Relaxed structures from a DFT study of B at the Σ7 (321)[-111] symmetric tilt grain boundary in bcc W

They can include metastable forms and reference structures, such as a clean host or a free molecule. Learned potentials proposed many of the starting structures, and made any amorphous part.

A bicrystal and its third vector (W150), relaxed in r2SCAN:
150
Lattice="7.3185 6.8458 0 -6.4037 6.8458 0 0 0 25.9867" pbc="T T T"
W 0.456 1.184 0.613
W -3.203 8.03 0.613
W -0.459 8.03 0.613
W 2.285 8.03 0.613
W 5.03 8.03 0.613
W -3.26 3.713 1.099
W -0.516 3.713 1.099
W 2.229 3.713 1.099
W -1.431 10.559 1.099
W 1.314 10.559 1.099
W -4.144 6.077 2.154
W -1.4 6.077 2.154
W 1.345 6.077 2.154
W 4.089 6.077 2.154
W 0.43 12.922 2.154
W -1.392 1.726 3.018
W 1.352 1.726 3.018
W -2.307 8.572 3.018
W 0.437 8.572 3.018
W 3.182 8.572 3.018
W -2.318 4.136 3.777
W 0.426 4.136 3.777
W 3.171 4.136 3.777
W -0.489 10.982 3.777
W 2.256 10.982 3.777
W -5.986 6.586 4.673
W -3.242 6.586 4.673
W -0.497 6.586 4.673
W 2.247 6.586 4.673
W 4.992 6.586 4.673
W -0.493 2.194 5.519
W 2.252 2.194 5.519
W -1.408 9.04 5.519
W 1.337 9.04 5.519
W 4.081 9.04 5.519
W -4.153 4.627 6.335
W -1.409 4.627 6.335
W 1.336 4.627 6.335
W 4.08 4.627 6.335
W 0.421 11.472 6.335
W -5.064 7.085 7.2
W -2.319 7.085 7.2
W 0.425 7.085 7.2
W 3.17 7.085 7.2
W 5.914 7.085 7.2
W -2.316 2.68 8.077
W 0.428 2.68 8.077
W -3.231 9.526 8.077
W -0.487 9.526 8.077
W 2.258 9.526 8.077
W -3.239 5.105 8.855
W -0.495 5.105 8.855
W 2.25 5.105 8.855
W 4.994 5.105 8.855
W 1.335 11.951 8.855
W -0.476 0.739 9.736
W -4.135 7.585 9.736
W -1.39 7.585 9.736
W 1.354 7.585 9.736
W 4.098 7.585 9.736
W -1.366 3.134 10.705
W 1.379 3.134 10.705
W -2.281 9.98 10.705
W 0.464 9.98 10.705
W 3.208 9.98 10.705
W -5.109 5.563 11.264
W -2.365 5.563 11.264
W 0.38 5.563 11.264
W 3.124 5.563 11.264
W 5.868 5.563 11.264
W 0.48 1.129 12.335
W -3.179 7.975 12.335
W -0.435 7.975 12.335
W 2.31 7.975 12.335
W 5.054 7.975 12.335
W -4.115 5.661 13.606
W -1.371 5.661 13.606
W 1.374 5.661 13.606
W 4.118 5.661 13.606
W 0.459 12.507 13.606
W -0.399 3.133 14.093
W 2.345 3.133 14.093
W -1.314 9.979 14.093
W 1.431 9.979 14.093
W 4.175 9.979 14.093
W 0.485 0.769 15.148
W -3.174 7.615 15.148
W -0.43 7.615 15.148
W 2.315 7.615 15.148
W 5.059 7.615 15.148
W -2.267 5.12 16.011
W 0.478 5.12 16.011
W 3.222 5.12 16.011
W -0.437 11.966 16.011
W 2.307 11.966 16.011
W -1.341 2.709 16.77
W 1.403 2.709 16.77
W -2.256 9.555 16.77
W 0.489 9.555 16.77
W 3.233 9.555 16.77
W -4.077 7.105 17.666
W -1.332 7.105 17.666
W 1.412 7.105 17.666
W 4.156 7.105 17.666
W 6.901 7.105 17.666
W -3.166 4.652 18.512
W -0.422 4.652 18.512
W 2.322 4.652 18.512
W -1.337 11.498 18.512
W 1.408 11.498 18.512
W 0.494 2.219 19.328
W -3.165 9.065 19.328
W -0.421 9.065 19.328
W 2.324 9.065 19.328
W 5.068 9.065 19.328
W -4.999 6.607 20.193
W -2.255 6.607 20.193
W 0.49 6.607 20.193
W 3.234 6.607 20.193
W 5.979 6.607 20.193
W -1.343 4.166 21.07
W 1.402 4.166 21.07
W 4.146 4.166 21.07
W 0.487 11.011 21.07
W 3.231 11.011 21.07
W -0.42 1.741 21.848
W -4.079 8.586 21.848
W -1.335 8.586 21.848
W 1.409 8.586 21.848
W 4.154 8.586 21.848
W -3.184 6.106 22.73
W -0.439 6.106 22.73
W 2.305 6.106 22.73
W 5.05 6.106 22.73
W 1.39 12.952 22.73
W -2.293 3.711 23.698
W 0.451 3.711 23.698
W 3.195 3.711 23.698
W -0.464 10.557 23.698
W 2.281 10.557 23.698
W -4.954 8.129 24.257
W -2.209 8.129 24.257
W 0.535 8.129 24.257
W 3.28 8.129 24.257
W 6.024 8.129 24.257
W -4.139 5.716 25.328
W -1.395 5.716 25.328
W 1.35 5.716 25.328
W 4.094 5.716 25.328
W 0.435 12.562 25.328

A bicrystal and its third vector (W60), relaxed in r2SCAN:
60
Lattice="5.4888 0 0 1.8296 6.8458 0 0 0 25.986" pbc="T T T"
W 0.451 1.192 0.613
W 3.196 1.192 0.613
W 2.223 3.718 1.1
W 4.967 3.718 1.1
W 4.084 6.081 2.154
W 6.829 6.081 2.154
W 1.348 1.729 3.019
W 4.093 1.729 3.019
W 3.166 4.139 3.777
W 5.911 4.139 3.777
W 2.245 6.588 4.673
W 4.989 6.588 4.673
W 2.248 2.196 5.519
W 4.993 2.196 5.519
W 1.333 4.627 6.335
W 4.078 4.627 6.335
W 1.339 0.239 7.199
W 4.084 0.239 7.199
W 3.172 2.68 8.077
W 5.916 2.68 8.077
W 2.249 5.104 8.854
W 4.993 5.104 8.854
W 2.269 0.738 9.736
W 5.014 0.738 9.736
W 1.38 3.132 10.705
W 4.125 3.132 10.705
W 3.125 5.56 11.262
W 5.87 5.56 11.262
W 0.479 1.124 12.334
W 3.224 1.124 12.334
W 4.123 5.654 13.606
W 6.867 5.654 13.606
W 2.351 3.128 14.093
W 5.096 3.128 14.093
W 0.49 0.765 15.147
W 3.234 0.765 15.147
W 3.226 5.117 16.012
W 5.97 5.117 16.012
W 1.408 2.706 16.77
W 4.152 2.706 16.77
W 2.329 0.257 17.666
W 5.074 0.257 17.666
W 2.326 4.65 18.512
W 5.07 4.65 18.512
W 3.241 2.218 19.328
W 5.985 2.218 19.328
W 3.235 6.607 20.192
W 5.979 6.607 20.192
W 1.402 4.165 21.07
W 4.146 4.165 21.07
W 2.325 1.741 21.847
W 5.07 1.741 21.847
W 2.305 6.108 22.729
W 5.049 6.108 22.729
W 3.194 3.714 23.698
W 5.938 3.714 23.698
W 1.449 1.286 24.255
W 4.193 1.286 24.255
W 4.095 5.722 25.327
W 6.839 5.722 25.327

A bicrystal and its third vector (W30), relaxed in r2SCAN:
{"group": "P2_1", "cell": {"a": 2.744, "b": 25.984, "c": 6.907, "beta": 97.61}, "sites": [["W", "2a", 0.0096, 0.4577, 0.4571], ["W", "2a", 0.0677, 0.6593, 0.7455], ["W", "2a", 0.0742, 0.2876, 0.6794], ["W", "2a", 0.1375, 0.1253, 0.8923], ["W", "2a", 0.1384, 0.8202, 0.9622], ["W", "2a", 0.2162, 0.4171, 0.1119], ["W", "2a", 0.2221, 0.9764, 0.1739], ["W", "2a", 0.2292, 0.5254, 0.1642], ["W", "2a", 0.2861, 0.6892, 0.3915], ["W", "2a", 0.2892, 0.2562, 0.3242], ["W", "2a", 0.3448, 0.088, 0.5425], ["W", "2a", 0.3548, 0.8547, 0.6045], ["W", "2a", 0.4093, 0.5666, 0.8121], ["W", "2a", 0.4249, 0.3838, 0.7476], ["W", "2a", 0.4993, 0.723, 0.0348]]}
